Relaxed structures from a DFT study of N on Si's site at the Lomer edge dislocation in Si (Fd-3m)

They can include metastable forms and reference structures, such as a clean host or a free molecule. Learned potentials proposed many of the starting structures, and made any amorphous part.

The defect in the dipole's cell (NSi559, charge +1), relaxed in r2SCAN:
560
Lattice="19.118 -19.3038 -1.9265 19.1181 19.3038 1.9234 0 0 15.3992" pbc="T T T"
Si 19.556 -6.389 -0.266
Si 17.625 -4.895 -0.07
Si 21.365 -4.884 -0.074
Si 19.197 -17.246 -0.002
Si 21.212 -15.862 -0.003
Si 17.389 -15.838 -0.003
Si 19.62 -11.738 0.001
Si 23.431 -11.679 -0.038
Si 15.938 -11.615 -0.04
Si 12.135 -11.548 -0.005
Si 25.43 -10.359 -0.005
Si 10.199 -10.29 -0.002
Si 14.062 -10.282 -0.003
Si 21.478 -10.277 -0.031
Si 17.852 -10.231 -0.045
Si 8.275 -6.472 -0.001
Si 12.118 -6.473 -0.002
Si 15.818 -6.308 0
Si 23.399 -6.16 -0.001
Si 27.345 -6.034 -0.003
Si 31.27 -6.035 -0.003
Si 10.195 -5.239 -0.003
Si 6.491 -5.022 -0.002
Si 13.893 -5.018 0
Si 25.292 -4.735 -0.005
Si 33.334 -4.739 -0.003
Si 29.31 -4.571 -0.004
Si 9.002 -1.239 -0.001
Si 11.384 -1.244 0
Si 5.408 -0.763 -0.001
Si 14.982 -0.775 -0.001
Si 1.538 -0.708 -0.001
Si 18.848 -0.714 -0.005
Si 22.719 -0.673 -0.003
Si 35.902 -0.664 -0.003
Si 26.669 -0.542 -0.002
Si 31.962 -0.54 -0.003
Si 19.63 -7.586 1.833
Si 18.848 -18.59 1.923
Si 17.577 -14.479 1.92
Si 21.391 -14.488 1.919
Si 19.526 -13.105 1.926
Si 23.369 -13.099 1.903
Si 15.859 -12.948 1.897
Si 10.193 -9.011 1.924
Si 14.05 -9.005 1.925
Si 17.783 -8.985 1.928
Si 21.551 -8.957 1.928
Si 25.447 -8.93 1.923
Si 29.31 -8.925 1.922
Si 8.261 -7.746 1.924
Si 12.124 -7.745 1.925
Si 15.896 -7.622 1.923
Si 23.467 -7.569 1.921
Si 27.374 -7.481 1.922
Si 10.197 -3.993 1.923
Si 6.584 -3.72 1.923
Si 13.804 -3.725 1.926
Si 17.429 -3.517 1.886
Si 21.171 -3.497 1.89
Si 25.158 -3.346 1.919
Si 33.46 -3.341 1.922
Si 29.31 -3.11 1.922
Si 8.507 -2.476 1.923
Si 11.884 -2.477 1.924
Si 4.985 -2.098 1.924
Si 15.426 -2.132 1.903
Si 19.196 -2.068 1.913
Si 23.028 -2.069 1.893
Si 35.567 -2.018 1.922
Si 27.055 -1.896 1.921
Si 31.567 -1.891 1.922
Si 7.933 1.902 1.924
Si 12.45 1.891 1.925
Si 3.934 2.026 1.923
Si 16.45 2.017 1.923
Si 20.307 2.047 1.922
Si 24.103 2.092 1.923
Si 34.521 2.105 1.921
Si 27.627 2.479 1.922
Si 31.008 2.489 1.923
Si 10.19 3.111 1.924
Si 14.342 3.34 1.924
Si 6.035 3.352 1.922
Si 18.29 3.433 1.923
Si 22.117 3.454 1.923
Si 25.701 3.716 1.924
Si 32.931 3.736 1.921
Si 29.314 3.997 1.923
Si 8.245 7.489 1.921
Si 12.124 7.484 1.923
Si 16.034 7.569 1.924
Si 19.879 7.561 1.924
Si 23.614 7.62 1.923
Si 27.383 7.746 1.922
Si 10.183 8.929 1.923
Si 14.052 8.934 1.924
Si 17.954 8.955 1.924
Si 21.725 8.982 1.923
Si 25.459 9.009 1.923
Si 23.681 12.994 1.922
Si 16.108 13.137 1.924
Si 19.975 13.108 1.923
Si 18.11 14.497 1.923
Si 21.927 14.487 1.923
Si 19.196 -17.243 3.845
Si 21.213 -15.86 3.845
Si 17.386 -15.837 3.846
Si 15.896 -11.672 3.847
Si 23.466 -11.726 3.847
Si 12.126 -11.552 3.848
Si 25.448 -10.366 3.847
Si 10.191 -10.292 3.848
Si 14.05 -10.29 3.849
Si 8.271 -6.471 3.849
Si 12.111 -6.472 3.85
Si 15.825 -6.312 3.848
Si 19.53 -6.199 3.802
Si 23.398 -6.168 3.847
Si 27.351 -6.034 3.847
Si 31.274 -6.034 3.847
Si 10.191 -5.236 3.849
Si 6.489 -5.02 3.849
Si 13.896 -5.026 3.849
Si 17.584 -4.826 3.84
Si 21.392 -4.82 3.842
Si 25.289 -4.741 3.846
Si 33.336 -4.738 3.848
Si 29.313 -4.57 3.847
Si 9.003 -1.24 3.847
Si 11.386 -1.246 3.849
Si 5.408 -0.764 3.848
Si 14.994 -0.789 3.836
Si 1.538 -0.707 3.849
Si 18.844 -0.725 3.844
Si 22.703 -0.705 3.832
Si 35.902 -0.664 3.846
Si 26.665 -0.547 3.846
Si 31.962 -0.54 3.846
Si 7.541 0.548 3.847
Si 12.851 0.534 3.844
Si 3.601 0.671 3.848
Si 16.785 0.66 3.845
Si 20.654 0.695 3.842
Si 24.516 0.737 3.836
Si 34.097 0.771 3.846
Si 28.125 1.244 3.846
Si 30.509 1.252 3.847
Si 10.189 4.573 3.848
Si 14.216 4.738 3.849
Si 6.151 4.766 3.836
Si 18.111 4.802 3.849
Si 21.928 4.809 3.849
Si 33.042 5.057 3.831
Si 29.319 5.245 3.845
Si 8.223 6.042 3.846
Si 12.152 6.035 3.848
Si 16.109 6.165 3.849
Si 19.976 6.191 3.849
Si 23.681 6.304 3.848
Si 27.391 6.469 3.848
Si 31.24 6.482 3.844
Si 17.954 10.346 3.849
Si 21.723 10.32 3.848
Si 25.456 10.293 3.848
Si 14.056 10.37 3.849
Si 16.036 11.734 3.849
Si 19.878 11.741 3.849
Si 23.613 11.682 3.848
Si 12.129 11.822 3.849
Si 22.116 15.844 3.848
Si 18.29 15.869 3.848
Si 20.307 17.252 3.848
Si 19.628 -11.74 3.851
Si 17.786 -10.319 3.853
Si 21.547 -10.346 3.853
Si 25.608 5.014 3.851
Si 18.847 -18.585 5.773
Si 17.577 -14.484 5.773
Si 21.395 -14.494 5.772
Si 19.53 -13.109 5.772
Si 23.393 -13.132 5.772
Si 15.829 -12.987 5.773
Si 10.19 -9.012 5.774
Si 14.047 -9.007 5.773
Si 17.781 -8.98 5.773
Si 21.548 -8.95 5.772
Si 25.45 -8.931 5.772
Si 29.313 -8.926 5.772
Si 8.259 -7.746 5.774
Si 12.121 -7.748 5.774
Si 15.891 -7.622 5.773
Si 19.623 -7.564 5.773
Si 23.47 -7.57 5.772
Si 27.377 -7.481 5.772
Si 10.191 -3.99 5.775
Si 6.583 -3.718 5.774
Si 13.804 -3.725 5.774
Si 17.393 -3.471 5.773
Si 21.206 -3.449 5.773
Si 25.162 -3.344 5.772
Si 33.461 -3.339 5.773
Si 29.313 -3.108 5.772
Si 8.504 -2.471 5.774
Si 11.882 -2.479 5.775
Si 4.984 -2.095 5.775
Si 15.407 -2.109 5.773
Si 19.197 -2.061 5.773
Si 23.05 -2.036 5.773
Si 35.568 -2.016 5.772
Si 27.058 -1.895 5.773
Si 31.568 -1.889 5.773
Si 7.93 1.905 5.769
Si 12.457 1.885 5.773
Si 3.934 2.026 5.772
Si 16.449 2.011 5.773
Si 20.306 2.037 5.773
Si 24.092 2.066 5.772
Si 34.518 2.107 5.769
Si 27.628 2.477 5.771
Si 31.012 2.495 5.765
Si 10.191 3.109 5.772
Si 14.344 3.339 5.773
Si 6.032 3.359 5.766
Si 18.29 3.427 5.773
Si 22.115 3.446 5.773
Si 25.692 3.698 5.771
Si 32.937 3.745 5.759
Si 29.313 3.998 5.77
Si 8.256 7.486 5.773
Si 12.13 7.483 5.774
Si 16.037 7.568 5.774
Si 19.879 7.56 5.773
Si 23.612 7.619 5.772
Si 27.378 7.745 5.772
Si 10.193 8.928 5.774
Si 14.056 8.934 5.774
Si 17.955 8.955 5.774
Si 21.723 8.983 5.773
Si 25.455 9.008 5.772
Si 23.68 12.995 5.773
Si 16.11 13.138 5.774
Si 19.974 13.109 5.774
Si 18.111 14.499 5.774
Si 21.926 14.489 5.773
Si 19.197 -17.243 7.7
Si 21.213 -15.86 7.7
Si 17.387 -15.836 7.699
Si 15.896 -11.673 7.699
Si 19.627 -11.74 7.694
Si 23.466 -11.726 7.697
Si 12.126 -11.552 7.698
Si 25.448 -10.366 7.697
Si 14.05 -10.29 7.698
Si 17.786 -10.319 7.693
Si 21.547 -10.346 7.691
Si 8.271 -6.471 7.699
Si 12.111 -6.472 7.697
Si 15.825 -6.312 7.699
Si 19.53 -6.199 7.743
Si 23.398 -6.168 7.698
Si 27.351 -6.034 7.697
Si 31.274 -6.034 7.697
Si 10.191 -5.237 7.699
Si 6.489 -5.02 7.699
Si 13.896 -5.026 7.698
Si 17.584 -4.827 7.706
Si 21.392 -4.82 7.704
Si 25.289 -4.741 7.698
Si 33.336 -4.738 7.697
Si 29.313 -4.57 7.697
Si 9 -1.234 7.699
Si 11.384 -1.244 7.698
Si 5.407 -0.761 7.7
Si 14.994 -0.788 7.71
Si 1.537 -0.704 7.699
Si 18.845 -0.724 7.703
Si 22.705 -0.704 7.714
Si 35.902 -0.66 7.697
Si 26.67 -0.544 7.699
Si 31.962 -0.536 7.697
Si 12.851 0.536 7.703
Si 7.537 0.557 7.699
Si 3.601 0.675 7.7
Si 16.786 0.661 7.701
Si 20.656 0.695 7.703
Si 24.519 0.739 7.709
Si 34.095 0.775 7.697
Si 28.132 1.248 7.697
Si 30.519 1.264 7.698
Si 10.193 4.572 7.698
Si 6.166 4.747 7.698
Si 14.218 4.737 7.698
Si 18.112 4.802 7.697
Si 21.927 4.808 7.696
Si 25.605 5.012 7.692
Si 33.02 5.031 7.696
Si 29.314 5.242 7.696
Si 8.23 6.037 7.698
Si 12.155 6.034 7.698
Si 16.11 6.165 7.698
Si 19.976 6.191 7.697
Si 23.679 6.304 7.696
Si 27.387 6.466 7.694
Si 31.234 6.477 7.696
Si 17.955 10.346 7.699
Si 21.723 10.319 7.697
Si 25.454 10.293 7.697
Si 14.057 10.369 7.699
Si 16.037 11.734 7.699
Si 19.878 11.741 7.698
Si 23.612 11.682 7.697
Si 12.131 11.822 7.699
Si 22.115 15.846 7.698
Si 18.29 15.87 7.699
Si 20.307 17.254 7.698
Si 18.848 -18.59 9.623
Si 17.577 -14.479 9.625
Si 21.391 -14.487 9.627
Si 19.526 -13.105 9.619
Si 23.369 -13.098 9.641
Si 10.192 -9.013 9.622
Si 14.05 -9.006 9.622
Si 17.783 -8.986 9.618
Si 21.551 -8.957 9.617
Si 25.447 -8.93 9.622
Si 29.31 -8.925 9.622
Si 8.261 -7.747 9.624
Si 12.124 -7.747 9.622
Si 15.896 -7.623 9.624
Si 23.467 -7.569 9.624
Si 27.374 -7.481 9.622
Si 10.195 -3.991 9.624
Si 6.584 -3.719 9.624
Si 13.803 -3.724 9.621
Si 25.159 -3.345 9.624
Si 33.46 -3.339 9.622
Si 29.311 -3.109 9.623
Si 8.506 -2.473 9.623
Si 11.884 -2.475 9.623
Si 4.985 -2.096 9.625
Si 15.426 -2.132 9.643
Si 19.196 -2.068 9.634
Si 35.567 -2.016 9.621
Si 27.056 -1.895 9.623
Si 31.567 -1.889 9.622
Si 7.929 1.907 9.629
Si 12.45 1.892 9.624
Si 3.934 2.027 9.626
Si 16.451 2.018 9.624
Si 20.308 2.048 9.624
Si 24.104 2.092 9.623
Si 34.519 2.107 9.623
Si 27.63 2.481 9.622
Si 31.014 2.496 9.629
Si 10.189 3.112 9.625
Si 14.342 3.341 9.624
Si 6.031 3.36 9.632
Si 18.291 3.434 9.624
Si 22.118 3.455 9.624
Si 25.703 3.717 9.621
Si 32.938 3.746 9.634
Si 29.316 4 9.624
Si 8.256 7.486 9.624
Si 12.13 7.483 9.623
Si 16.037 7.568 9.623
Si 19.879 7.56 9.622
Si 23.612 7.619 9.621
Si 27.376 7.742 9.62
Si 10.193 8.928 9.624
Si 14.056 8.934 9.623
Si 17.955 8.955 9.623
Si 21.723 8.982 9.622
Si 25.455 9.008 9.622
Si 29.308 9.01 9.621
Si 23.68 12.995 9.622
Si 16.11 13.137 9.624
Si 19.975 13.109 9.623
Si 18.111 14.499 9.623
Si 21.926 14.488 9.623
Si 15.859 -12.948 9.65
Si 19.63 -7.587 9.712
Si 17.429 -3.516 9.659
Si 21.171 -3.497 9.655
Si 23.029 -2.068 9.652
Si 19.197 -17.246 11.548
Si 21.212 -15.862 11.548
Si 17.39 -15.838 11.548
Si 19.62 -11.738 11.544
Si 25.43 -10.359 11.55
Si 8.274 -6.472 11.549
Si 12.117 -6.474 11.548
Si 15.817 -6.308 11.546
Si 23.4 -6.16 11.545
Si 27.345 -6.034 11.547
Si 31.271 -6.034 11.547
Si 10.194 -5.238 11.55
Si 6.491 -5.022 11.549
Si 13.892 -5.019 11.547
Si 25.292 -4.735 11.549
Si 33.334 -4.738 11.547
Si 29.311 -4.57 11.548
Si 9.002 -1.239 11.548
Si 11.384 -1.244 11.548
Si 5.408 -0.763 11.55
Si 14.982 -0.774 11.547
Si 1.538 -0.707 11.55
Si 22.719 -0.673 11.549
Si 35.903 -0.664 11.547
Si 26.669 -0.542 11.547
Si 31.963 -0.539 11.547
Si 7.54 0.549 11.55
Si 12.844 0.542 11.548
Si 16.784 0.664 11.549
Si 20.657 0.706 11.55
Si 24.531 0.759 11.546
Si 34.097 0.772 11.547
Si 28.128 1.248 11.546
Si 30.511 1.254 11.548
Si 14.216 4.74 11.549
Si 18.111 4.806 11.548
Si 21.929 4.814 11.548
Si 25.611 5.02 11.548
Si 29.32 5.245 11.549
Si 12.151 6.036 11.549
Si 16.108 6.167 11.549
Si 19.976 6.194 11.548
Si 23.683 6.308 11.547
Si 27.394 6.472 11.549
Si 31.241 6.482 11.55
Si 17.955 10.346 11.548
Si 21.724 10.319 11.547
Si 25.456 10.293 11.547
Si 14.056 10.37 11.548
Si 16.036 11.734 11.548
Si 19.878 11.741 11.548
Si 23.613 11.681 11.547
Si 12.129 11.822 11.549
Si 22.116 15.845 11.548
Si 18.29 15.87 11.548
Si 20.307 17.254 11.547
Si 23.431 -11.679 11.582
Si 15.938 -11.616 11.587
Si 12.135 -11.548 11.552
Si 10.201 -10.288 11.551
Si 14.062 -10.283 11.55
Si 21.478 -10.278 11.576
Si 17.852 -10.231 11.592
Si 17.624 -4.895 11.616
Si 21.365 -4.883 11.619
Si 18.848 -0.714 11.551
Si 3.601 0.672 11.55
Si 10.188 4.575 11.55
Si 6.151 4.766 11.562
Si 33.042 5.058 11.562
Si 8.223 6.042 11.552
Si 19.556 -6.388 11.81
Si 18.848 -18.591 13.473
Si 17.58 -14.48 13.472
Si 21.39 -14.49 13.472
Si 19.528 -13.1 13.472
Si 23.382 -13.121 13.472
Si 15.839 -12.973 13.473
Si 10.233 -9.006 13.474
Si 14.135 -9.006 13.473
Si 25.37 -8.932 13.472
Si 29.278 -8.925 13.472
Si 18.051 -8.765 13.473
Si 21.284 -8.776 13.472
Si 8.286 -7.748 13.474
Si 12.185 -7.745 13.473
Si 15.997 -7.595 13.473
N 19.616 -7.58 13.471
Si 23.357 -7.537 13.472
Si 27.325 -7.478 13.472
Si 10.192 -3.991 13.473
Si 6.582 -3.719 13.473
Si 13.801 -3.721 13.473
Si 17.388 -3.47 13.473
Si 21.221 -3.429 13.472
Si 25.168 -3.337 13.472
Si 33.462 -3.34 13.472
Si 29.315 -3.108 13.472
Si 8.504 -2.474 13.473
Si 11.88 -2.477 13.474
Si 4.984 -2.097 13.474
Si 15.401 -2.104 13.473
Si 19.195 -2.061 13.473
Si 23.064 -2.019 13.472
Si 35.568 -2.018 13.471
Si 27.063 -1.89 13.472
Si 31.569 -1.89 13.472
Si 7.933 1.902 13.474
Si 12.45 1.892 13.474
Si 3.934 2.026 13.475
Si 16.449 2.019 13.473
Si 20.307 2.052 13.473
Si 24.103 2.091 13.473
Si 34.521 2.105 13.472
Si 27.628 2.48 13.471
Si 31.008 2.49 13.473
Si 10.19 3.111 13.474
Si 14.342 3.342 13.474
Si 6.035 3.352 13.475
Si 18.289 3.435 13.473
Si 22.118 3.457 13.473
Si 25.701 3.716 13.472
Si 32.932 3.737 13.473
Si 29.315 3.998 13.472
Si 8.244 7.49 13.477
Si 12.123 7.485 13.475
Si 16.034 7.57 13.474
Si 19.879 7.562 13.473
Si 23.615 7.621 13.473
Si 27.384 7.749 13.474
Si 10.183 8.93 13.474
Si 14.052 8.935 13.474
Si 17.953 8.956 13.473
Si 21.725 8.983 13.473
Si 25.459 9.01 13.473
Si 23.681 12.994 13.472
Si 16.108 13.137 13.473
Si 19.975 13.108 13.473
Si 18.11 14.498 13.473
Si 21.927 14.488 13.473
Si 7.541 0.549 15.398
Si 12.844 0.541 15.399
Si 3.601 0.671 15.399
Si 16.784 0.664 15.397
Si 20.657 0.706 15.395
Si 24.53 0.759 15.399
Si 34.097 0.771 15.396
Si 28.128 1.248 15.397
Si 30.511 1.254 15.397
Si 10.19 4.573 15.399
Si 14.216 4.739 15.399
Si 6.161 4.753 15.398
Si 18.111 4.806 15.398
Si 21.928 4.813 15.398
Si 25.608 5.018 15.398
Si 33.026 5.04 15.397
Si 29.315 5.243 15.397
Si 8.226 6.039 15.398
Si 12.152 6.036 15.399
Si 16.108 6.167 15.399
Si 19.976 6.193 15.398
Si 23.681 6.307 15.398
Si 27.391 6.471 15.397
Si 31.236 6.478 15.397
Si 17.952 10.347 15.398
Si 21.729 10.319 15.398
Si 25.472 10.295 15.398
Si 14.044 10.37 15.399
Si 16.03 11.734 15.398
Si 19.88 11.74 15.398
Si 23.622 11.68 15.397
Si 12.11 11.822 15.398
Si 22.116 15.844 15.398
Si 18.29 15.869 15.398
Si 20.307 17.252 15.397
